Relaxed point defects in BeTiCs2S4 (Fddd)

Each is one defect in a periodic cell, named by the atoms that it adds and removes. Nearby atoms may have rearranged, and its site needn't be the most stable one. Unless it was free, the lattice is the bulk crystal's, which may come from another functional.

Ti in place of one S atom (Be6Cs12S23Ti7, charge +2, atomic moments summing to 1.6 μB), loosely relaxed in r2SCAN:
48
Lattice="-8.2837 7.0559 0 -8.2837 -7.0559 0 0 7.0559 12.3956" pbc="T T T"
Cs -5.885 -1.423 1.018
Cs -11.609 -1.894 1.107
Cs -8.848 5.075 1.129
S -14.449 0.322 1.503
S -11.648 3.155 1.935
S -9.095 0.57 1.974
S -3.097 0.688 2.006
S -5.972 2.883 1.96
S -8.39 -3.79 2.26
Be -15.708 1.369 2.615
Ti -13.108 1.684 2.767
Ti -7.501 1.686 3.131
Be -10.337 1.878 3.146
Be -4.647 1.725 3.166
Ti -1.802 1.959 3.296
S -5.974 0.402 4.241
Ti -15.421 2.943 4.302
S -11.862 0.777 4.353
S -8.948 2.931 4.363
S -3.372 3.014 4.442
S -8.355 7.896 4.468
Cs -6.104 5.164 5.028
Cs -11.417 5.365 4.963
Cs -9.346 -1.268 5.192
Cs -4.927 1.714 7.5
Cs -10.474 1.805 7.551
S -13.184 4.084 7.898
Cs -7.741 8.709 7.88
S -7.596 4.059 8.064
S -2.064 4.052 8.091
S -10.497 6.518 8.103
S -4.994 6.532 8.14
S -7.8 -0.48 8.154
Be -11.835 5.24 9.182
Ti -14.595 5.274 9.216
Ti -9.06 5.242 9.287
Be -6.299 5.257 9.291
Ti -3.538 5.254 9.301
Be -0.79 5.275 9.314
S -10.564 3.962 10.371
S -5.008 3.986 10.439
S -13.106 6.43 10.422
S -7.731 11.073 10.432
S -7.619 6.438 10.534
S -2.095 6.449 10.553
Cs -7.698 1.767 11.008
Cs -10.509 8.796 11.14
Cs -4.904 8.843 11.058

Ti in place of one S atom (Be6Cs12S23Ti7, charge +3, atomic moments summing to 0.8 μB), loosely relaxed in r2SCAN:
48
Lattice="-8.2837 7.0559 0 -8.2837 -7.0559 0 0 7.0559 12.3956" pbc="T T T"
Cs -5.808 -1.368 0.935
Cs -11.647 -1.883 1.01
Cs -8.799 5.037 1.087
S -14.454 0.385 1.459
S -9.127 0.579 1.974
S -3.013 0.724 2.04
S -5.947 2.853 1.977
S -11.654 3.188 1.974
S -8.323 -3.685 2.433
Be -15.658 1.402 2.608
Ti -13.077 1.689 2.754
Ti -7.498 1.648 3.127
Be -4.671 1.695 3.182
Be -10.315 1.881 3.171
Ti -1.82 1.989 3.359
S -5.954 0.347 4.212
Ti -15.338 2.912 4.337
S -11.902 0.789 4.367
S -8.927 2.89 4.383
S -3.376 2.979 4.499
S -8.278 7.952 4.5
Cs -11.399 5.315 5.022
Cs -6.111 5.13 5.067
Cs -9.338 -1.231 5.23
Cs -4.965 1.692 7.53
Cs -10.489 1.79 7.58
S -13.215 4.082 7.848
Cs -7.759 8.704 7.932
S -7.616 4.061 8.041
S -2.079 4.056 8.071
S -10.512 6.534 8.095
S -5.009 6.53 8.131
S -7.816 -0.473 8.161
Be -11.851 5.238 9.15
Ti -14.615 5.262 9.198
Ti -9.079 5.239 9.269
Be -6.315 5.25 9.278
Ti -3.552 5.25 9.293
Be -0.809 5.272 9.31
S -10.589 3.952 10.339
S -5.023 3.971 10.417
S -13.124 6.416 10.402
S -7.745 11.06 10.414
S -7.64 6.417 10.536
S -2.113 6.433 10.564
Cs -7.717 1.772 10.944
Cs -4.929 8.857 10.984
Cs -10.528 8.806 11.1

Ti in place of one S atom (Be6Cs12S23Ti7, charge +1, atomic moments summing to 2.2 μB), loosely relaxed in r2SCAN:
48
Lattice="-8.2837 7.0559 0 -8.2837 -7.0559 0 0 7.0559 12.3956" pbc="T T T"
Cs -5.9 -1.506 1.084
Cs -11.598 -1.871 1.174
Cs -8.873 5.102 1.171
S -14.438 0.306 1.518
S -9.069 0.578 1.958
S -3.14 0.695 1.96
S -5.984 2.921 1.953
S -11.64 3.154 1.972
S -8.406 -3.816 2.234
Be -15.725 1.358 2.603
Ti -13.177 1.72 2.863
Ti -7.496 1.706 3.119
Be -4.633 1.744 3.142
Be -10.36 1.863 3.15
Ti -1.797 1.956 3.261
S -5.975 0.415 4.223
Ti -15.29 2.869 4.296
S -11.795 0.739 4.358
S -8.932 2.934 4.366
S -3.388 3.015 4.423
S -8.398 7.854 4.436
Cs -11.397 5.4 4.901
Cs -6.085 5.231 4.973
Cs -9.269 -1.345 5.116
Cs -4.93 1.725 7.46
Cs -10.479 1.804 7.511
Cs -7.753 8.712 7.829
S -13.18 4.094 7.903
S -7.596 4.075 8.057
S -2.073 4.063 8.085
S -10.504 6.52 8.109
S -7.805 -0.48 8.152
S -5.002 6.542 8.153
Be -11.84 5.242 9.189
Ti -14.597 5.277 9.217
Ti -9.066 5.241 9.292
Be -6.306 5.263 9.297
Ti -3.543 5.26 9.302
Be -0.793 5.277 9.311
S -10.571 3.964 10.381
S -5.013 3.988 10.439
S -13.111 6.432 10.427
S -7.738 11.073 10.432
S -7.624 6.437 10.543
S -2.095 6.449 10.552
Cs -7.707 1.771 11.069
Cs -4.9 8.828 11.118
Cs -10.534 8.81 11.211

Ti in place of one Be atom (Be5Cs12S24Ti7, charge +2), loosely relaxed in r2SCAN:
48
Lattice="-8.2837 7.0559 0 -8.2837 -7.0559 0 0 7.0559 12.3956" pbc="T T T"
Cs -11.738 -1.762 1.112
Cs -6.261 -1.683 1.119
Cs -8.924 5.214 1.119
S -9.019 -4.057 1.856
S -14.455 0.539 1.853
S -9.047 0.531 1.902
S -3.623 0.518 1.901
S -11.561 3.022 1.911
S -6.143 3.002 1.901
Ti -15.879 1.766 3.095
Ti -12.891 1.772 3.1
Be -10.245 1.769 3.103
Ti -7.593 1.765 3.1
Be -4.944 1.763 3.098
Ti -2.298 1.761 3.097
S -11.566 0.524 4.297
S -6.144 0.523 4.294
S -14.464 3.008 4.334
S -9.04 3.002 4.302
S -3.622 3.004 4.294
S -9.014 7.575 4.327
Cs -8.937 -1.682 5.077
Cs -6.252 5.213 5.076
Cs -11.736 5.292 5.089
Cs -10.344 1.776 7.535
Cs -4.847 1.753 7.534
Cs -7.596 8.821 7.619
S -7.671 -0.52 8.119
S -7.518 4.049 8.117
S -13.04 4.055 8.106
S -1.993 4.063 8.095
S -10.436 6.532 8.107
S -4.914 6.522 8.097
Ti -14.498 5.29 9.297
Be -11.737 5.292 9.297
Ti -8.977 5.293 9.296
Be -6.212 5.293 9.296
Ti -3.454 5.291 9.296
Be -0.695 5.291 9.296
S -10.435 4.054 10.488
S -4.916 4.063 10.496
S -13.041 6.529 10.487
S -7.519 6.538 10.474
S -1.992 6.519 10.497
S -7.671 11.101 10.472
Cs -7.595 1.764 10.968
Cs -10.347 8.811 11.062
Cs -4.845 8.832 11.058

Ti in place of one Be atom (Be5Cs12S24Ti7, charge +1, atomic moments summing to 0.8 μB), loosely relaxed in r2SCAN:
48
Lattice="-8.2837 7.0559 0 -8.2837 -7.0559 0 0 7.0559 12.3956" pbc="T T T"
Cs -11.737 -1.762 1.175
Cs -6.244 -1.706 1.172
Cs -8.941 5.237 1.172
S -9.019 -4 1.824
S -14.453 0.481 1.822
S -9.049 0.536 1.901
S -3.59 0.522 1.902
S -11.595 3.015 1.91
S -6.138 2.997 1.902
Ti -15.879 1.766 3.095
Ti -12.978 1.768 3.099
Be -10.286 1.768 3.102
Ti -7.592 1.765 3.099
Be -4.9 1.763 3.098
Ti -2.209 1.763 3.097
S -11.598 0.525 4.295
S -6.14 0.529 4.294
S -9.044 2.996 4.301
S -3.589 3.003 4.294
S -14.459 3.057 4.368
S -9.015 7.525 4.364
Cs -8.949 -1.706 5.024
Cs -6.238 5.236 5.024
Cs -11.735 5.292 5.024
Cs -10.353 1.776 7.496
Cs -4.84 1.755 7.494
Cs -7.597 8.819 7.558
S -7.675 -0.523 8.115
S -13.039 4.058 8.108
S -7.516 4.053 8.113
S -1.994 4.062 8.1
S -10.437 6.529 8.109
S -4.915 6.524 8.102
Ti -14.499 5.292 9.297
Be -11.738 5.293 9.297
Ti -8.977 5.293 9.296
Be -6.213 5.293 9.296
Ti -3.454 5.292 9.297
Be -0.696 5.291 9.296
S -10.437 4.057 10.485
S -4.917 4.062 10.491
S -13.04 6.527 10.485
S -7.517 6.534 10.477
S -1.992 6.521 10.493
S -7.675 11.104 10.475
Cs -7.597 1.765 11.03
Cs -10.356 8.811 11.101
Cs -4.838 8.83 11.098
